Relaxed structures from a DFT study of atomic P on the Ni/Si-terminated NiSi(010) surface; axes b < a < c, 1.7 P atoms/nm²

They can include metastable forms, forms that only their symmetry keeps from distorting, and reference structures, such as a clean host or a free molecule. Many lattices were held, and may come from another functional. Learned potentials proposed many of the starting structures, and made any amorphous part.

A slab (28 Ni, 1 P and 28 Si atoms), relaxed in rev-vdW-DF2 with the first 16 atoms held:
57
Lattice="7.6088 0 0 -0.6272 7.5829 0 0 0 23.6" pbc="T T F"
Ni 6.301 1.15 5.5
Ni 0.941 2.583 5.5
Si 3.208 2.787 5.5
Si 6.317 3.427 5.5
Ni 2.183 4.942 5.5
Ni 4.431 6.374 5.5
Si 6.699 6.578 5.5
Si 2.199 7.218 5.5
Si 4.782 0.365 7.181
Si 0.283 1.005 7.181
Ni 2.55 1.209 7.181
Ni 4.799 2.641 7.181
Si 0.664 4.156 7.181
Si 3.774 4.796 7.181
Ni 6.041 5 7.181
Ni 0.681 6.433 7.181
Si 3.202 2.793 8.84
Si 6.317 3.413 8.837
Si 6.683 6.586 8.828
Si 2.212 7.203 8.829
Ni 6.286 1.14 8.875
Ni 0.933 2.573 8.872
Ni 2.177 4.931 8.867
Ni 4.423 6.362 8.867
Si 4.765 0.361 10.534
Si 0.288 0.972 10.516
Ni 2.555 1.202 10.501
Ni 4.8 2.646 10.536
Si 0.64 4.166 10.514
Si 3.778 4.787 10.529
Ni 6.045 5.007 10.514
Ni 0.679 6.439 10.501
Ni 0.924 2.572 12.148
Ni 6.315 1.142 12.179
Si 3.176 2.797 12.18
Si 6.329 3.435 12.2
Ni 2.16 4.941 12.169
Ni 4.426 6.364 12.197
Si 6.702 6.568 12.21
Si 2.18 7.208 12.198
Si 4.744 0.398 13.806
Ni 4.787 2.657 13.805
Si 0.296 1.003 13.883
Ni 2.548 1.216 13.856
Si 0.672 4.155 13.854
Si 3.761 4.774 13.86
Ni 6.04 4.996 13.896
Ni 0.67 6.439 13.878
Ni 6.225 1.136 15.356
Ni 0.917 2.571 15.408
Ni 2.163 4.915 15.447
Ni 4.354 6.39 15.354
Si 3.194 2.86 15.496
Si 6.372 3.38 15.49
Si 6.597 6.669 15.531
Si 2.295 7.327 15.599
P 0.819 6.162 16.774

A slab (28 Ni, 1 P and 28 Si atoms), relaxed in rev-vdW-DF2 with the first 16 atoms held:
57
Lattice="7.6088 0 0 -0.6272 7.5829 0 0 0 23.6" pbc="T T F"
Ni 6.301 1.15 5.5
Ni 0.941 2.583 5.5
Si 3.208 2.787 5.5
Si 6.317 3.427 5.5
Ni 2.183 4.942 5.5
Ni 4.431 6.374 5.5
Si 6.699 6.578 5.5
Si 2.199 7.218 5.5
Si 4.782 0.365 7.181
Si 0.283 1.005 7.181
Ni 2.55 1.209 7.181
Ni 4.799 2.641 7.181
Si 0.664 4.156 7.181
Si 3.774 4.796 7.181
Ni 6.041 5 7.181
Ni 0.681 6.433 7.181
Si 3.189 2.798 8.831
Si 6.328 3.421 8.842
Si 6.68 6.568 8.835
Si 2.205 7.216 8.843
Ni 6.293 1.14 8.86
Ni 0.927 2.571 8.881
Ni 2.175 4.932 8.877
Ni 4.417 6.363 8.876
Si 4.761 0.387 10.528
Si 0.264 0.976 10.542
Ni 2.541 1.228 10.525
Ni 4.794 2.656 10.497
Ni 0.692 6.427 10.499
Si 0.673 4.151 10.556
Si 3.77 4.811 10.567
Ni 6.05 4.981 10.554
Si 6.693 6.524 12.135
Ni 6.287 1.119 12.243
Ni 0.946 2.553 12.2
Si 3.235 2.838 12.193
Si 6.354 3.384 12.174
Ni 4.368 6.415 12.183
Si 2.18 7.213 12.193
Ni 2.181 4.929 12.261
Ni 2.572 1.248 13.774
Si 4.682 0.424 13.95
Si 0.311 0.948 13.869
Ni 4.768 2.717 13.896
Ni 0.725 6.401 13.872
Si 0.945 3.939 14.053
Si 3.86 5.056 14.077
Ni 5.857 6.504 14.277
P 6.256 4.368 14.353
Ni 6.284 1.226 15.428
Ni 1.136 2.157 15.646
Si 3.276 2.928 15.597
Ni 2.188 4.979 15.572
Si 1.852 7.44 15.73
Ni 3.977 6.738 15.797
Si -0.539 7.181 16.144
Si 6.82 3.262 16.283

A slab (28 Ni, 1 P and 28 Si atoms), relaxed in rev-vdW-DF2 with the first 16 atoms held:
57
Lattice="7.6088 0 0 -0.6272 7.5829 0 0 0 23.6" pbc="T T F"
Ni 6.301 1.15 5.5
Ni 0.941 2.583 5.5
Si 3.208 2.787 5.5
Si 6.317 3.427 5.5
Ni 2.183 4.942 5.5
Ni 4.431 6.374 5.5
Si 6.699 6.578 5.5
Si 2.199 7.218 5.5
Si 4.782 0.365 7.181
Si 0.283 1.005 7.181
Ni 2.55 1.209 7.181
Ni 4.799 2.641 7.181
Si 0.664 4.156 7.181
Si 3.774 4.796 7.181
Ni 6.041 5 7.181
Ni 0.681 6.433 7.181
Si 3.196 2.791 8.835
Si 6.32 3.419 8.839
Si 6.688 6.584 8.84
Si 2.205 7.201 8.837
Ni 6.29 1.138 8.878
Ni 0.929 2.573 8.868
Ni 2.178 4.93 8.873
Ni 4.421 6.363 8.877
Si 0.283 1.01 10.543
Ni 2.557 1.2 10.506
Ni 4.797 2.638 10.512
Si 0.646 4.169 10.519
Ni 6.045 5.01 10.529
Ni 0.678 6.444 10.532
Si 4.775 0.351 10.555
Si 3.766 4.782 10.555
Ni 6.297 1.156 12.216
Ni 0.943 2.616 12.193
Si 3.225 2.726 12.208
Si 6.277 3.436 12.202
Ni 2.161 4.899 12.24
Ni 4.434 6.351 12.235
Si 6.695 6.599 12.221
Si 2.229 7.173 12.182
Si 0.386 1.081 13.79
Ni 2.683 1.114 13.831
Ni 4.822 2.591 13.867
P 0.561 4.189 13.856
Si 3.781 4.685 13.865
Ni 6.061 5.006 13.897
Ni 0.645 6.453 13.936
Si 4.901 0.294 14.038
Ni 6.486 1.493 15.431
Ni 2.075 4.778 15.382
Ni 4.477 6.088 15.543
Si 3.062 2.675 15.631
Si 6.605 6.883 15.577
Si 2.36 7.046 15.6
Ni 1.307 0.974 15.904
Si 5.361 3.692 15.899
Si 0.43 3.144 16.001

A slab (28 Ni, 1 P and 28 Si atoms), relaxed in rev-vdW-DF2 with the first 16 atoms held:
57
Lattice="7.6088 0 0 -0.6272 7.5829 0 0 0 23.6" pbc="T T F"
Ni 6.301 1.15 5.5
Ni 0.941 2.583 5.5
Si 3.208 2.787 5.5
Si 6.317 3.427 5.5
Ni 2.183 4.942 5.5
Ni 4.431 6.374 5.5
Si 6.699 6.578 5.5
Si 2.199 7.218 5.5
Si 4.782 0.365 7.181
Si 0.283 1.005 7.181
Ni 2.55 1.209 7.181
Ni 4.799 2.641 7.181
Si 0.664 4.156 7.181
Si 3.774 4.796 7.181
Ni 6.041 5 7.181
Ni 0.681 6.433 7.181
Ni 0.916 2.581 8.798
Si 6.678 6.557 8.842
Si 2.221 7.198 8.837
Ni 6.24 1.136 8.852
Si 3.258 2.797 8.882
Si 6.199 3.431 8.904
Ni 2.218 4.957 8.871
Ni 4.42 6.344 8.936
Si 0.517 4.41 10.285
Ni 2.695 1.139 10.493
Si 7.536 0.739 10.628
Si 4.82 0.326 10.663
Ni 4.787 2.646 10.713
Si 3.676 4.77 10.689
Ni 5.975 4.99 10.693
Ni 0.665 6.546 10.676
P 1.139 2.492 11.094
Si 3.092 2.723 12.442
Ni 2.092 4.931 12.409
Ni 4.367 6.35 12.376
Si 2.162 7.248 12.404
Ni 6.201 1.131 12.487
Si 6.19 3.461 12.48
Si 6.667 6.573 12.456
Ni 0.739 2.667 13.128
Si 4.739 0.308 14.143
Ni 4.674 2.633 14.114
Si 3.648 4.852 14.132
Ni 5.911 5.044 14.134
Ni 0.66 6.539 14.148
Ni 2.533 1.169 14.198
Si 0.15 0.888 14.304
Si 0.54 4.4 14.418
Ni 0.811 2.586 15.681
Ni 6.131 1.084 15.795
Si 3.074 2.882 15.779
Si 6.227 3.372 15.754
Ni 2.163 4.981 15.837
Ni 4.352 6.349 15.767
Si 6.619 6.576 15.94
Si 2.26 7.245 15.903

A slab (28 Ni, 1 P and 28 Si atoms), relaxed in rev-vdW-DF2 with the first 16 atoms held:
57
Lattice="7.6088 0 0 -0.6272 7.5829 0 0 0 23.6" pbc="T T F"
Ni 6.301 1.15 5.5
Ni 0.941 2.583 5.5
Si 3.208 2.787 5.5
Si 6.317 3.427 5.5
Ni 2.183 4.942 5.5
Ni 4.431 6.374 5.5
Si 6.699 6.578 5.5
Si 2.199 7.218 5.5
Si 4.782 0.365 7.181
Si 0.283 1.005 7.181
Ni 2.55 1.209 7.181
Ni 4.799 2.641 7.181
Si 0.664 4.156 7.181
Si 3.774 4.796 7.181
Ni 6.041 5 7.181
Ni 0.681 6.433 7.181
Ni 6.314 1.126 8.797
Si 3.181 2.808 8.832
Ni 4.423 6.309 8.841
Si 2.168 7.2 8.842
Ni 0.949 2.612 8.877
Si 6.328 3.481 8.88
Ni 2.145 4.927 8.934
Si 6.714 6.474 8.905
Si 0.535 0.908 10.36
Ni 4.715 2.805 10.48
Si 3.894 7.514 10.632
Ni 2.672 1.199 10.673
Si 0.645 4.06 10.69
Si 3.73 4.832 10.659
Ni 6.052 4.991 10.714
Ni 0.668 6.373 10.692
P 6.121 1.316 11.066
Ni 0.957 2.493 12.402
Si 3.255 2.747 12.403
Si 6.276 3.292 12.436
Ni 2.167 4.868 12.378
Ni 4.427 6.256 12.5
Si 6.751 6.449 12.491
Si 2.198 7.177 12.463
Ni 6.415 0.96 13.1
Si 0.743 4.027 14.139
Si 3.734 4.733 14.148
Ni 6.058 4.86 14.112
Ni 0.75 6.298 14.142
Ni 2.673 1.187 14.151
Ni 4.774 2.611 14.194
Si 4.699 0.22 14.293
Si 0.546 0.9 14.393
Ni 6.334 1.014 15.67
Si 6.668 6.478 15.746
Ni 0.993 2.55 15.834
Si 6.436 3.292 15.78
Ni 2.179 4.848 15.77
Ni 4.4 6.196 15.786
Si 3.243 2.834 15.907
Si 2.225 7.127 15.933

A slab (28 Ni, 1 P and 28 Si atoms), relaxed in rev-vdW-DF2 with the first 16 atoms held:
57
Lattice="7.6088 0 0 -0.6272 7.5829 0 0 0 23.6" pbc="T T F"
Ni 6.301 1.15 5.5
Ni 0.941 2.583 5.5
Si 3.208 2.787 5.5
Si 6.317 3.427 5.5
Ni 2.183 4.942 5.5
Ni 4.431 6.374 5.5
Si 6.699 6.578 5.5
Si 2.199 7.218 5.5
Si 4.782 0.365 7.181
Si 0.283 1.005 7.181
Ni 2.55 1.209 7.181
Ni 4.799 2.641 7.181
Si 0.664 4.156 7.181
Si 3.774 4.796 7.181
Ni 6.041 5 7.181
Ni 0.681 6.433 7.181
Si 3.188 2.772 8.847
Si 6.317 3.423 8.844
Si 6.694 6.584 8.844
Si 2.203 7.212 8.834
Ni 6.289 1.145 8.857
Ni 0.929 2.572 8.877
Ni 2.173 4.932 8.873
Ni 4.423 6.362 8.886
Si 4.773 0.365 10.524
Si 0.268 0.993 10.523
Ni 4.789 2.634 10.516
Si 0.649 4.17 10.522
Si 3.784 4.76 10.521
Ni 6.046 5.012 10.539
Ni 0.691 6.455 10.535
Ni 2.554 1.181 10.567
Ni 6.263 1.142 12.185
Ni 0.947 2.577 12.165
Si 3.219 2.779 12.227
Si 6.324 3.397 12.167
Ni 2.185 4.955 12.181
Ni 4.393 6.39 12.208
Si 6.686 6.616 12.214
P 2.199 7.172 12.21
Si 0.294 1.035 13.817
Si 0.612 4.164 13.826
Si 3.791 4.75 13.842
Ni 6.031 4.997 13.759
Ni 2.602 1.145 13.855
Ni 4.834 2.64 13.927
Ni 0.655 6.475 13.936
Si 4.885 0.383 13.977
Ni 2.141 4.853 15.342
Ni 4.442 6.284 15.405
Ni 6.466 1.097 15.537
Ni 0.936 2.577 15.458
Si 3.188 2.861 15.514
Si 6.428 3.494 15.559
Si 2.351 7.075 15.564
Si 6.662 6.264 15.676
Si 1.084 0.556 16.447
